Relaxed structures: P-3m1 Sc2C(0001) on R-3m Bi2Te3(0001)

7 cells of Sc2C(0001) on 4 of Bi2Te3(0001), with [41-50] along [1-210]; the film is strained by +0.0% and +0.0% in the plane and +0.3% along its normal. The learned potential PET-MAD placed the film on the substrate, for up to three pairs of terminations. DFT then relaxed up to 6 Å on each side of the interface, with the rest of the substrate held and the rest of the film rigid, and the same atoms of each slab alone.

The interface (24 Bi, 21 C, 42 Sc and 36 Te atoms), relaxed in r2SCAN+rVV10:
123
Lattice="8.7864 0 0 -4.3932 7.6092 0 0 0 57.6" pbc="T T F"
Te 0.007 0.005 6.567
Te 4.4 0.005 6.567
Te -2.189 3.81 6.567
Te 2.204 3.81 6.567
Bi 2.203 1.273 8.274
Bi 6.597 1.273 8.274
Bi 0.007 5.078 8.274
Bi 4.4 5.078 8.274
Te 0.003 2.54 10.338
Te 4.397 2.54 10.338
Te -2.193 6.345 10.338
Te 2.2 6.345 10.338
Bi 0 0 12.374
Bi 4.393 0 12.374
Bi -2.197 3.805 12.374
Bi 2.197 3.805 12.374
Te 2.197 1.268 14.093
Te 6.59 1.268 14.093
Te 0 5.073 14.093
Te 4.393 5.073 14.093
Te 0 2.536 17.106
Te 4.393 2.536 17.106
Te -2.197 6.341 17.106
Te 2.197 6.341 17.106
Bi 0 0 18.825
Bi 4.393 0 18.825
Bi -2.197 3.805 18.825
Bi 2.197 3.805 18.825
Te 2.197 1.268 20.863
Te 6.59 1.268 20.863
Te 0 5.073 20.863
Te 4.393 5.073 20.863
Bi 0 2.536 22.901
Bi 4.393 2.536 22.901
Bi -2.197 6.341 22.901
Bi 2.197 6.341 22.901
Te 0 0 24.62
Te 4.393 0 24.62
Te -2.197 3.805 24.62
Te 2.197 3.805 24.62
Te 2.197 1.268 27.633
Te 6.59 1.268 27.633
Te 0 5.073 27.633
Te 4.393 5.073 27.633
Bi 0 2.536 29.352
Bi 4.393 2.536 29.352
Bi -2.197 6.341 29.352
Bi 2.197 6.341 29.352
Te 4.415 0.083 31.357
Te 4.421 7.145 31.422
Te -2.156 3.888 31.5
Te 2.152 3.899 31.646
Bi 1.491 1.334 33.22
Bi 7.208 1.412 33.304
Bi -0.007 5.43 33.258
Bi 4.453 4.756 33.729
Te 4.24 1.909 35.445
Te -2.361 6.518 35.361
Te 2.591 6.607 35.366
Te -0.571 3.205 35.564
Sc 6.446 1.381 37.642
Sc 4.559 6.779 37.749
Sc 3.304 0.289 37.77
Sc 0.819 2.444 37.841
Sc 3.943 3.517 37.788
Sc -1.714 4.645 37.788
Sc 1.417 5.694 37.801
C -0.461 0.987 38.879
C 5.822 3.17 38.893
C 3.296 5.342 38.93
C 0.799 7.518 38.877
C 2.697 2.086 38.965
C 0.171 4.255 38.979
C -2.351 6.442 38.976
Sc 1.419 0.625 40.214
Sc 4.588 1.707 40.192
Sc -1.105 2.794 40.194
Sc 2.063 3.9 40.232
Sc 5.185 4.98 40.206
Sc -0.46 6.08 40.212
Sc 2.676 7.175 40.173
Sc -0.449 0.997 43.194
Sc 2.689 2.085 43.194
Sc 5.827 3.172 43.194
Sc 0.179 4.259 43.194
Sc 3.317 5.346 43.194
Sc -2.331 6.433 43.194
Sc 0.807 7.52 43.194
C 1.433 0.634 44.43
C 4.571 1.721 44.43
C -1.077 2.808 44.43
C 2.061 3.895 44.43
C 5.199 4.982 44.43
C -0.45 6.069 44.43
C 2.688 7.156 44.43
Sc 3.314 0.272 45.663
Sc 6.452 1.359 45.663
Sc 0.804 2.446 45.663
Sc 3.942 3.533 45.663
Sc -1.707 4.621 45.663
Sc 1.431 5.708 45.663
Sc 4.569 6.795 45.663
Sc -0.411 1.005 48.68
Sc 2.727 2.092 48.68
Sc 5.865 3.179 48.68
Sc 0.217 4.266 48.68
Sc 3.355 5.353 48.68
Sc -2.293 6.44 48.68
Sc 0.845 7.527 48.68
C 1.471 0.64 49.951
C 4.609 1.727 49.951
C -1.04 2.814 49.951
C 2.098 3.901 49.951
C 5.236 4.988 49.951
C -0.412 6.075 49.951
C 2.726 7.162 49.951
Sc 3.353 0.28 51.114
Sc 6.491 1.367 51.114
Sc 0.843 2.454 51.114
Sc 3.981 3.541 51.114
Sc -1.668 4.628 51.114
Sc 1.47 5.715 51.114
Sc 4.608 6.802 51.114

The strained slab of P-3m1 Sc2C(0001) alone (21 C and 42 Sc atoms), relaxed in r2SCAN+rVV10:
63
Lattice="8.7864 0 0 -4.3932 7.6092 0 0 0 26.88" pbc="T T F"
Sc 6.615 1.04 6.782
Sc 0.967 2.127 6.782
Sc 4.105 3.214 6.782
Sc -1.543 4.301 6.782
Sc 1.595 5.388 6.782
Sc 4.733 6.475 6.782
Sc -0.916 7.562 6.782
C -0.294 0.678 7.875
C 2.844 1.765 7.875
C 5.982 2.852 7.875
C 0.333 3.939 7.875
C 3.471 5.026 7.875
C -2.177 6.113 7.875
C 0.961 7.2 7.875
Sc 1.594 0.312 9.207
Sc 4.732 1.4 9.207
Sc -0.917 2.487 9.207
Sc 2.221 3.574 9.207
Sc 5.359 4.661 9.207
Sc -0.289 5.748 9.207
Sc 2.849 6.835 9.207
Sc -0.251 0.606 12.18
Sc 2.887 1.693 12.18
Sc 6.025 2.78 12.18
Sc 0.377 3.867 12.18
Sc 3.515 4.954 12.18
Sc -2.133 6.041 12.18
Sc 1.005 7.128 12.18
C 1.631 0.242 13.416
C 4.769 1.329 13.416
C -0.879 2.417 13.416
C 2.259 3.503 13.416
C 5.397 4.59 13.416
C -0.252 5.677 13.416
C 2.886 6.765 13.416
Sc 6.65 0.968 14.648
Sc 1.002 2.055 14.648
Sc 4.14 3.142 14.648
Sc -1.509 4.229 14.648
Sc 1.629 5.316 14.648
Sc 4.767 6.403 14.648
Sc -0.881 7.49 14.648
Sc -0.213 0.613 17.666
Sc 2.925 1.7 17.666
Sc 6.063 2.787 17.666
Sc 0.415 3.874 17.666
Sc 3.553 4.961 17.666
Sc -2.095 6.048 17.666
Sc 1.043 7.135 17.666
C 1.669 0.248 18.937
C 4.807 1.335 18.937
C -0.842 2.422 18.937
C 2.296 3.51 18.937
C 5.434 4.597 18.937
C -0.214 5.684 18.937
C 2.924 6.771 18.937
Sc 6.689 0.975 20.1
Sc 1.041 2.062 20.1
Sc 4.179 3.149 20.1
Sc -1.47 4.237 20.1
Sc 1.668 5.324 20.1
Sc 4.806 6.411 20.1
Sc -0.842 7.498 20.1
